Relaxed surfaces of LiC6O5N2H5 (P21/m)

Miller indices refer to the conventional cell with roughly a = 3.5 Å, b = 12.5 Å, c = 8.4 Å, beta = 97.9°. A slab's termination, or an adsorbate's site, needn't be the most stable one. Unless it was free, the lattice is the bulk crystal's, which may come from another functional.

A (001) slab (24 C, 20 H, 4 Li, 8 N and 20 O atoms), relaxed in r2SCAN+rVV10:
76
Lattice="3.4597 0 0 0 12.0628 0 0 0 31.2897" pbc="T T F"
N 2.339 9.047 7.127
H 2.277 6.975 7.25
H 2.277 11.119 7.25
C 2.045 7.907 7.754
C 2.045 10.187 7.754
C 1.457 7.903 9.018
C 1.457 10.191 9.018
O 1.312 0.484 9.331
O 1.312 5.548 9.331
N 1.173 9.047 9.625
C 1.079 6.662 9.786
C 1.079 11.433 9.786
H 1.281 2.212 9.956
H 1.281 3.819 9.956
O 1.3 3.016 10.517
O 0.496 6.951 10.909
O 0.496 11.144 10.909
H 0.066 6.055 11.515
H 0.066 12.039 11.515
Li 3.044 3.016 11.56
Li 0.534 9.047 11.551
O 3.06 0.923 12.163
O 3.06 5.109 12.163
O 2.281 9.047 12.531
H 2.263 8.255 13.109
H 2.263 9.839 13.109
C 2.483 0.641 13.283
C 2.483 5.391 13.283
N 2.396 3.016 13.462
O 2.234 6.511 13.732
O 2.234 11.583 13.732
C 2.12 1.872 14.071
C 2.12 4.159 14.071
C 1.552 1.874 15.344
C 1.552 4.158 15.344
N 0.709 9.047 15.316
H 0.657 6.991 15.415
H 0.657 11.103 15.415
H 1.321 0.96 15.875
H 1.321 5.072 15.875
C 0.425 7.905 15.946
C 0.425 10.189 15.946
N 1.268 3.016 15.973
C 3.317 7.903 17.219
C 3.317 10.191 17.219
O 3.203 0.48 17.558
O 3.203 5.552 17.558
N 3.041 9.047 17.828
C 2.954 6.672 18.007
C 2.954 11.422 18.007
H 3.174 2.224 18.181
H 3.174 3.807 18.181
O 3.156 3.016 18.758
O 2.377 6.954 19.126
O 2.377 11.14 19.126
Li 1.443 3.016 19.739
Li 2.393 9.047 19.73
H 1.912 0.024 19.775
H 1.912 6.008 19.775
O 1.481 0.919 20.381
O 1.481 5.112 20.381
O 0.677 9.047 20.773
H 0.696 8.244 21.333
H 0.696 9.851 21.333
C 0.899 0.63 21.504
C 0.899 5.401 21.504
N 0.805 3.016 21.664
O 0.665 6.515 21.959
O 0.665 11.579 21.959
C 0.521 1.872 22.271
C 0.521 4.159 22.271
C 3.393 1.876 23.536
C 3.393 4.156 23.536
H 3.16 0.944 24.04
H 3.16 5.088 24.04
N 3.098 3.016 24.163

A (10-1) slab (48 C, 40 H, 8 Li, 16 N and 40 O atoms), relaxed in r2SCAN+rVV10:
152
Lattice="8.5247 0 0 0 12.0628 0 0 0 30.4342" pbc="T T F"
N 4.288 9.047 6.619
H 4.199 6.975 6.718
H 4.199 11.119 6.718
C 3.811 7.905 7.118
C 3.811 10.189 7.118
C 2.847 7.902 8.124
C 2.847 10.193 8.124
O 2.607 0.47 8.422
O 2.607 5.562 8.422
N 2.386 9.047 8.602
H 2.076 2.218 8.673
H 2.076 3.813 8.673
C 2.258 6.678 8.781
C 2.258 11.416 8.781
O 1.631 3.016 9.002
O 1.41 6.983 9.716
O 1.41 11.111 9.716
Li 1.022 9.047 10.042
N 5.41 9.047 10.287
H 0.878 0.026 10.354
H 0.878 6.005 10.354
H 5.31 6.975 10.379
H 5.31 11.119 10.379
Li 0.991 3.016 10.741
C 4.871 7.905 10.72
C 4.871 10.189 10.72
O 0.404 0.9 10.893
O 0.404 5.131 10.893
C 7.885 0.631 11.61
C 7.885 5.4 11.61
C 3.782 7.903 11.592
C 3.782 10.191 11.592
N 7.738 3.016 11.702
O 0.134 9.047 11.744
O 3.526 0.482 11.844
O 3.526 5.549 11.844
O 7.455 6.516 11.9
H 8.097 8.255 11.871
H 8.097 9.839 11.871
O 7.455 11.578 11.9
N 3.257 9.047 12.01
C 7.185 1.873 12.084
H 2.922 2.218 12.066
H 2.922 3.813 12.066
C 7.185 4.158 12.084
C 3.129 6.666 12.149
C 3.129 11.428 12.149
O 2.369 3.016 12.188
C 6.04 1.874 12.878
C 6.04 4.157 12.878
O 2.158 6.959 12.966
O 2.158 11.135 12.966
Li 1.562 9.047 13.142
H 5.567 0.96 13.21
H 5.567 5.071 13.21
N 5.475 3.016 13.277
H 1.669 6.086 13.507
H 1.669 12.008 13.507
N 6.243 9.047 13.743
H 6.161 6.99 13.823
H 6.161 11.104 13.823
Li 1.705 3.016 14.025
O 1.099 0.909 14.12
O 1.099 5.123 14.12
C 5.693 7.905 14.161
C 5.693 10.189 14.161
C 0.129 0.634 14.919
C 0.129 5.397 14.919
N 8.498 3.016 15.042
C 4.574 7.902 14.993
O 0.915 9.047 14.982
C 4.574 10.192 14.993
H 0.357 8.253 15.125
H 0.357 9.841 15.125
O 4.28 0.483 15.169
O 4.28 5.549 15.169
H 3.655 2.222 15.309
H 3.655 3.809 15.309
O 8.258 6.514 15.265
O 8.258 11.58 15.265
C 7.963 1.871 15.441
C 7.963 4.161 15.441
N 4.039 9.047 15.393
O 3.098 3.016 15.452
C 3.884 6.665 15.515
C 3.884 11.429 15.515
C 6.844 1.873 16.273
C 6.844 4.158 16.273
O 2.914 6.94 16.314
O 2.914 11.154 16.314
Li 2.308 9.047 16.409
H 6.377 0.958 16.611
H 6.377 5.073 16.611
N 6.294 3.016 16.691
H 2.344 0.055 16.927
H 2.344 5.977 16.927
H 6.97 6.991 17.224
N 7.063 9.047 17.158
H 6.97 11.103 17.224
Li 2.451 3.016 17.292
O 1.855 0.927 17.468
O 1.855 5.104 17.468
C 6.498 7.906 17.556
C 6.498 10.188 17.556
O 1.644 9.047 18.246
C 0.884 0.634 18.286
C 0.884 5.397 18.286
N 0.756 3.016 18.424
C 5.352 7.905 18.351
H 1.091 8.25 18.368
H 1.091 9.845 18.368
C 5.352 10.189 18.351
O 5.082 0.485 18.534
O 5.082 5.547 18.534
H 4.44 2.224 18.563
H 4.44 3.807 18.563
O 0.486 6.514 18.59
O 0.486 11.581 18.59
O 3.879 3.016 18.691
N 4.799 9.047 18.732
C 0.23 1.872 18.842
C 0.23 4.16 18.842
C 4.652 6.662 18.824
C 4.652 11.432 18.824
O 3.608 6.932 19.541
O 3.608 11.162 19.541
C 7.666 1.874 19.714
C 7.666 4.158 19.714
Li 3.021 9.047 19.693
H 7.227 0.944 20.055
N 7.127 3.016 20.148
H 7.227 5.087 20.055
H 3.134 6.057 20.08
H 3.134 12.037 20.08
Li 2.991 3.016 20.392
O 2.603 0.952 20.719
O 2.603 5.079 20.719
O 2.382 9.047 21.432
C 1.755 0.647 21.654
C 1.755 5.384 21.654
N 1.626 3.016 21.832
H 1.936 8.25 21.761
H 1.936 9.845 21.761
O 1.405 6.501 22.012
O 1.405 11.593 22.012
C 1.166 1.87 22.31
C 1.166 4.161 22.31
C 0.201 1.874 23.316
C 0.201 4.158 23.316
H 8.338 0.944 23.716
H 8.338 5.087 23.716
N 8.249 3.016 23.815

A (001) slab (36 C, 30 H, 6 Li, 12 N and 30 O atoms), relaxed in r2SCAN+rVV10 with the first 48 atoms held:
114
Lattice="3.4597 0 0 0 12.0628 0 0 0 39.5819" pbc="T T F"
C 1.571 1.875 15.333
C 1.571 4.156 15.333
N 0.679 9.047 15.322
H 0.628 6.993 15.424
H 0.628 11.101 15.424
H 1.349 0.961 15.866
H 1.349 5.07 15.866
N 1.298 3.016 15.967
C 0.406 7.907 15.956
C 0.406 10.188 15.956
C 3.318 7.905 17.238
C 3.318 10.19 17.238
O 3.225 0.478 17.577
O 3.225 5.553 17.577
N 3.05 9.047 17.852
C 2.974 6.67 18.026
C 2.974 11.424 18.026
H 3.233 2.227 18.224
H 3.233 3.805 18.224
O 3.224 3.016 18.801
O 2.407 6.95 19.153
O 2.407 11.144 19.153
H 1.977 0 19.791
Li 1.512 3.016 19.801
H 1.977 6.031 19.791
Li 2.442 9.047 19.781
O 1.548 0.919 20.429
O 1.548 5.112 20.429
O 0.731 9.047 20.781
H 0.722 8.258 21.358
H 0.722 9.836 21.358
C 0.981 0.639 21.556
C 0.981 5.393 21.556
N 0.904 3.016 21.73
O 0.73 6.51 22.005
O 0.73 11.584 22.005
C 0.636 1.873 22.344
C 0.636 4.158 22.344
C 0.089 1.875 23.626
C 0.089 4.156 23.626
N 2.656 9.047 23.615
H 2.605 6.993 23.716
H 2.605 11.101 23.716
H 3.327 0.961 24.158
H 3.327 5.07 24.158
C 2.384 7.907 24.249
C 2.384 10.188 24.249
N 3.276 3.016 24.26
N 2.305 9.047 7.094
H 2.243 6.975 7.217
H 2.243 11.119 7.217
C 2.012 7.907 7.722
C 2.012 10.187 7.722
C 1.429 7.903 8.989
C 1.429 10.191 8.989
O 1.289 0.484 9.307
O 1.289 5.548 9.307
N 1.148 9.047 9.597
C 1.055 6.662 9.76
C 1.055 11.432 9.76
H 1.266 2.212 9.932
H 1.266 3.82 9.932
O 1.287 3.016 10.492
O 0.476 6.953 10.885
O 0.476 11.141 10.885
Li 3.031 3.016 11.533
H 0.045 6.052 11.497
Li 0.514 9.047 11.523
H 0.045 12.042 11.497
O 3.049 0.92 12.142
O 3.049 5.111 12.142
O 2.26 9.047 12.511
H 2.247 8.255 13.088
H 2.247 9.839 13.088
C 2.478 0.639 13.266
C 2.478 5.392 13.266
N 2.395 3.016 13.441
O 2.228 6.511 13.716
O 2.228 11.583 13.716
C 2.124 1.872 14.053
C 2.124 4.159 14.053
C 1.831 7.904 25.528
C 1.831 10.19 25.528
O 1.726 0.479 25.866
O 1.726 5.552 25.866
N 1.56 9.047 26.141
C 1.477 6.671 26.316
C 1.477 11.424 26.316
H 1.708 2.224 26.494
H 1.708 3.807 26.494
O 1.695 3.016 27.071
O 0.905 6.952 27.44
O 0.905 11.143 27.44
Li 0.924 9.047 28.049
H 0.449 0.021 28.085
Li 3.441 3.016 28.059
H 0.449 6.011 28.085
O 0.019 0.921 28.697
O 0.019 5.11 28.697
O 2.667 9.047 29.089
H 2.689 8.243 29.65
H 2.689 9.851 29.65
C 2.899 0.631 29.822
C 2.899 5.4 29.822
N 2.807 3.016 29.985
O 2.666 6.515 30.275
O 2.666 11.579 30.275
C 2.525 1.872 30.593
C 2.525 4.16 30.593
C 1.942 1.876 31.86
C 1.942 4.156 31.86
H 1.711 0.944 32.365
H 1.711 5.088 32.365
N 1.65 3.016 32.488
